Relaxed structures: R-3c InBO3(10-14) on I41/a ZrGeO4(001)

2 cells of InBO3(10-14) on 3 of ZrGeO4(001), with [1-210] along [100]; the film is strained by +0.6% and −3.9% in the plane and +1.7% along its normal. The learned potential PET-MAD placed the film on the substrate, for up to three pairs of terminations. DFT then relaxed up to 6 Å on each side of the interface, with the rest of the substrate held and the rest of the film rigid, and the same atoms of each slab alone.

The interface (28 B, 21 Ge, 28 In, 168 O and 21 Zr atoms), relaxed in r2SCAN+rVV10:
266
Lattice="4.8685 0 0 0 14.6057 0 0 0 51.2" pbc="T T F"
O 1.043 1.234 6.648
O 3.822 3.633 6.648
O 1.043 6.102 6.648
O 3.822 8.502 6.648
O 1.043 10.971 6.648
O 3.822 13.37 6.648
Ge 0 4.867 7.382
Ge 0 9.735 7.382
Ge 0 14.604 7.382
Zr 2.433 2.433 7.609
Zr 2.433 7.302 7.609
Zr 2.433 12.17 7.609
O 3.622 0.885 8.319
O 1.246 3.982 8.319
O 3.622 5.753 8.319
O 1.246 8.851 8.319
O 3.622 10.622 8.319
O 1.246 13.719 8.319
O 1.318 1.591 9.349
O 3.55 3.276 9.349
O 1.318 6.46 9.349
O 3.55 8.145 9.349
O 1.318 11.328 9.349
O 3.55 13.014 9.349
Ge 0 2.434 10.174
Zr 2.434 4.867 10.164
Ge 0 7.303 10.174
Zr 2.434 9.736 10.164
Ge 0 12.171 10.174
Zr 2.434 14.604 10.164
O 4.026 1.128 11.025
O 0.843 3.741 11.024
O 4.026 5.996 11.025
O 0.843 8.609 11.024
O 4.026 10.865 11.025
O 0.843 13.478 11.024
O 1.594 1.137 11.947
O 3.275 3.732 11.947
O 1.594 6.005 11.947
O 3.275 8.6 11.947
O 1.594 10.874 11.947
O 3.275 13.469 11.947
Zr 0 0 12.815
Ge 2.434 2.434 12.815
Zr 0 4.869 12.815
Ge 2.434 7.303 12.815
Zr 0 9.737 12.815
Ge 2.434 12.171 12.815
O 3.732 1.594 13.682
O 1.137 3.274 13.682
O 3.732 6.463 13.682
O 1.137 8.143 13.682
O 3.732 11.331 13.682
O 1.137 13.012 13.682
O 1.137 0.84 14.585
O 3.732 4.028 14.585
O 1.137 5.709 14.585
O 3.732 8.897 14.585
O 1.137 10.577 14.585
O 3.732 13.765 14.585
Ge 2.434 0 15.453
Zr 0 2.434 15.453
Ge 2.434 4.869 15.453
Zr 0 7.303 15.453
Ge 2.434 9.737 15.453
Zr 0 12.171 15.453
O 3.275 1.297 16.321
O 1.594 3.571 16.321
O 3.275 6.166 16.321
O 1.594 8.44 16.321
O 3.275 11.034 16.321
O 1.594 13.308 16.321
O 0.84 1.297 17.223
O 4.028 3.571 17.223
O 0.84 6.166 17.223
O 4.028 8.44 17.223
O 0.84 11.034 17.223
O 4.028 13.308 17.223
Ge 0 0 18.091
Zr 2.434 2.434 18.091
Ge 0 4.869 18.091
Zr 2.434 7.303 18.091
Ge 0 9.737 18.091
Zr 2.434 12.171 18.091
O 3.571 0.84 18.959
O 1.297 4.028 18.959
O 3.571 5.709 18.959
O 1.297 8.897 18.959
O 3.571 10.577 18.959
O 1.297 13.765 18.959
O 1.337 1.566 19.845
O 3.628 3.284 19.776
O 3.571 8.184 19.828
O 1.289 6.519 19.895
O 1.23 11.313 19.95
O 3.615 13.006 19.973
Ge 0.041 2.457 20.649
Zr 2.476 4.903 20.699
Zr 2.364 9.67 20.715
Zr 2.468 14.576 20.713
Ge 4.867 7.385 20.752
Ge 0.004 12.131 20.968
O 4.071 1.156 21.538
O 1.037 3.555 21.602
O 3.96 6.156 21.585
O 3.699 10.92 21.641
O 0.88 13.568 21.648
O 0.733 8.711 21.667
O 3.498 3.812 22.234
O 1.639 5.805 22.508
O 3.166 8.538 22.548
O 1.801 1.073 22.626
O 1.032 11.257 22.586
O 3.406 13.415 22.702
Ge 2.777 2.46 23.097
Ge 2.777 6.934 23.33
Zr 0.003 0.196 23.398
Zr 4.483 9.855 23.444
Ge 2.186 12.332 23.417
Zr 0.238 4.519 23.465
O 4.346 2.147 23.877
O 4.031 6.039 24.155
O 1.897 3.382 24.266
O 2.956 10.986 24.255
O 1.302 13.518 24.407
O 1.715 7.442 24.591
O 4.215 8.768 25.081
O 3.826 0.256 25.424
O 0.176 4.275 25.641
O 0.387 11.28 25.622
B 4.435 1.238 26.203
O 0.956 1.273 26.174
In 1.928 3.169 26.376
B 4.309 5.119 26.414
B 4.637 8.969 26.356
In 2.171 10.51 26.439
B 4.623 12.206 26.41
In 2.106 14.08 26.423
O 2.945 5.012 26.524
In 1.922 6.865 26.515
O 3.249 12.291 26.497
O 1.053 8.763 26.768
O 3.726 2.071 27.039
O 0.084 6.043 27.206
O 0.437 13.079 27.236
O 3.739 9.409 27.296
O 1.269 3.451 28.409
O 2.77 14.42 28.445
O 2.67 7.078 28.509
O 1.344 10.777 28.493
O 0.674 0.646 29.205
In 4.43 2.441 29.233
B 2.05 0.648 29.262
B 1.977 4.274 29.266
O 3.353 4.255 29.258
In 4.422 6.116 29.3
B 2.012 7.942 29.347
In 4.481 9.757 29.292
B 2.029 11.611 29.318
O 3.407 11.598 29.317
In 4.489 13.4 29.269
O 0.642 7.921 29.413
O 2.707 1.507 30.101
O 1.3 5.11 30.109
O 2.723 8.8 30.14
O 1.354 12.485 30.135
O 0.287 2.772 31.319
O 3.744 6.424 31.318
O 0.287 10.074 31.319
O 3.744 13.727 31.318
In 2.015 1.778 32.166
O 3.089 3.602 32.166
B 4.467 3.604 32.165
In 2.016 5.429 32.166
O 0.941 7.255 32.164
B 4.432 7.254 32.165
In 2.015 9.08 32.166
O 3.089 10.905 32.166
B 4.467 10.907 32.165
In 2.016 12.731 32.166
O 0.941 14.558 32.164
B 4.432 14.557 32.165
O 3.744 0.781 33.013
O 0.286 4.436 33.011
O 3.744 8.084 33.013
O 0.286 11.738 33.011
O 1.31 2.085 34.206
O 2.721 5.735 34.207
O 1.31 9.388 34.206
O 2.721 13.038 34.207
In 4.45 1.089 35.054
B 1.998 2.915 35.053
O 3.375 2.915 35.052
In 4.449 4.741 35.054
O 0.655 6.566 35.054
B 2.032 6.567 35.053
In 4.45 8.392 35.054
B 1.998 10.218 35.053
O 3.375 10.218 35.052
In 4.449 12.043 35.054
O 0.655 13.868 35.054
B 2.032 13.87 35.053
O 2.72 0.096 35.899
O 1.309 3.745 35.901
O 2.72 7.399 35.899
O 1.309 11.047 35.901
O 0.287 1.395 37.096
O 3.744 5.048 37.094
O 0.287 8.698 37.096
O 3.744 12.351 37.094
In 2.015 0.401 37.942
O 3.089 2.226 37.942
B 4.467 2.227 37.941
In 2.016 4.052 37.942
O 0.941 5.878 37.94
B 4.432 5.878 37.941
In 2.015 7.704 37.942
O 3.089 9.529 37.942
B 4.467 9.53 37.941
In 2.016 11.355 37.942
O 0.941 13.181 37.94
B 4.432 13.181 37.941
O 0.286 3.059 38.787
O 3.744 6.708 38.789
O 0.286 10.362 38.787
O 3.744 14.011 38.789
O 1.321 0.689 39.975
O 2.709 4.338 39.976
O 1.321 7.992 39.975
O 2.709 11.641 39.976
B 1.999 1.543 40.798
O 3.371 1.541 40.835
In 4.427 3.381 40.838
O 0.66 5.191 40.835
B 2.032 5.196 40.797
In 4.471 7.031 40.837
B 1.999 8.846 40.798
O 3.371 8.844 40.835
In 4.427 10.684 40.838
O 0.66 12.494 40.835
B 2.032 12.499 40.797
In 4.471 14.334 40.837
O 1.303 2.398 41.609
O 2.727 6.051 41.609
O 1.303 9.701 41.609
O 2.727 13.354 41.609
O 0.281 0.001 42.916
O 3.75 3.651 42.916
O 0.281 7.303 42.916
O 3.75 10.954 42.916
In 1.963 2.701 43.626
In 2.067 6.353 43.627
In 1.963 10.004 43.626
In 2.067 13.656 43.627
O 3.129 0.905 43.836
B 4.528 0.903 43.798
O 0.902 4.556 43.837
B 4.371 4.553 43.798
O 3.129 8.208 43.836
B 4.528 8.206 43.798
O 0.902 11.859 43.837
B 4.371 11.856 43.798
O 0.391 1.734 44.557
O 3.639 5.383 44.556
O 0.391 9.037 44.557
O 3.639 12.686 44.556

The strained slab of R-3c InBO3(10-14) alone (28 B, 28 In and 84 O atoms), relaxed in r2SCAN+rVV10:
140
Lattice="4.8685 0 0 0 14.6057 0 0 0 33.6" pbc="T T F"
O 3.638 0.447 7.307
O 0.385 4.099 7.308
O 3.638 7.75 7.307
O 0.385 11.401 7.307
O 0.901 1.28 8.028
O 3.121 4.931 8.027
O 0.901 8.582 8.027
O 3.122 12.234 8.027
B 4.368 1.282 8.061
B 4.523 4.933 8.061
B 4.368 8.585 8.061
B 4.523 12.236 8.061
In 1.96 3.139 8.233
In 2.063 6.79 8.233
In 1.96 10.441 8.233
In 2.063 14.093 8.233
O 3.745 2.184 8.944
O 0.278 5.836 8.943
O 3.745 9.487 8.944
O 0.278 13.139 8.943
O 1.301 3.428 10.249
O 2.722 7.079 10.249
O 1.301 10.73 10.249
O 2.722 14.381 10.249
O 0.654 0.635 11.024
In 4.424 2.446 11.014
O 3.37 4.286 11.025
In 4.468 6.097 11.013
O 0.654 7.937 11.024
In 4.424 9.749 11.014
O 3.37 11.589 11.025
In 4.468 13.4 11.013
B 2.027 0.633 11.06
B 1.997 4.284 11.06
B 2.027 7.936 11.06
B 1.997 11.587 11.06
O 2.706 1.491 11.881
O 1.317 5.142 11.881
O 2.706 8.794 11.881
O 1.317 12.445 11.881
O 0.283 2.769 13.067
O 3.74 6.422 13.066
O 0.283 10.072 13.067
O 3.74 13.725 13.066
In 2.011 1.775 13.914
O 3.086 3.6 13.914
B 4.463 3.601 13.913
In 2.012 5.426 13.914
O 0.937 7.252 13.912
B 4.428 7.252 13.912
In 2.011 9.078 13.914
O 3.086 10.902 13.914
B 4.463 10.904 13.913
In 2.012 12.729 13.914
O 0.937 14.555 13.912
B 4.428 14.555 13.912
O 3.74 0.779 14.761
O 0.282 4.433 14.759
O 3.74 8.082 14.761
O 0.282 11.736 14.759
O 1.306 2.082 15.954
O 2.717 5.732 15.955
O 1.306 9.385 15.954
O 2.717 13.035 15.955
In 4.447 1.086 16.802
B 1.994 2.912 16.801
O 3.371 2.913 16.8
In 4.446 4.738 16.802
O 0.651 6.563 16.802
B 2.029 6.564 16.801
In 4.447 8.389 16.802
B 1.994 10.215 16.801
O 3.371 10.215 16.8
In 4.446 12.041 16.802
O 0.651 13.866 16.802
B 2.029 13.867 16.801
O 2.716 0.093 17.647
O 1.306 3.742 17.649
O 2.716 7.396 17.647
O 1.306 11.045 17.649
O 0.283 1.392 18.843
O 3.74 5.045 18.842
O 0.283 8.695 18.843
O 3.74 12.348 18.842
In 2.011 0.398 19.69
O 3.086 2.223 19.69
B 4.463 2.225 19.689
In 2.012 4.05 19.69
O 0.937 5.876 19.688
B 4.428 5.875 19.689
In 2.011 7.701 19.69
O 3.086 9.526 19.69
B 4.463 9.527 19.689
In 2.012 11.352 19.69
O 0.937 13.179 19.688
B 4.428 13.178 19.689
O 0.282 3.056 20.535
O 3.74 6.705 20.537
O 0.282 10.359 20.535
O 3.74 14.008 20.537
O 1.317 0.686 21.723
O 2.706 4.336 21.723
O 1.317 7.989 21.723
O 2.706 11.638 21.723
B 1.995 1.541 22.546
B 2.028 5.193 22.545
B 1.995 8.844 22.546
B 2.028 12.496 22.545
O 3.368 1.538 22.583
In 4.423 3.378 22.586
O 0.656 5.188 22.582
In 4.468 7.029 22.585
O 3.368 8.841 22.583
In 4.423 10.681 22.586
O 0.656 12.491 22.582
In 4.468 14.332 22.585
O 1.299 2.395 23.357
O 2.723 6.048 23.357
O 1.299 9.698 23.357
O 2.723 13.351 23.357
O 3.747 3.648 24.663
O 0.278 7.301 24.663
O 3.747 10.951 24.663
O 0.278 14.604 24.663
In 1.959 2.699 25.374
In 2.063 6.35 25.375
In 1.959 10.001 25.374
In 2.063 13.653 25.375
B 4.524 0.9 25.546
B 4.368 4.55 25.546
B 4.524 8.203 25.546
B 4.368 11.853 25.546
O 3.125 0.902 25.584
O 0.898 4.554 25.585
O 3.125 8.205 25.584
O 0.898 11.857 25.585
O 0.388 1.731 26.305
O 3.635 5.38 26.304
O 0.388 9.034 26.305
O 3.635 12.683 26.304
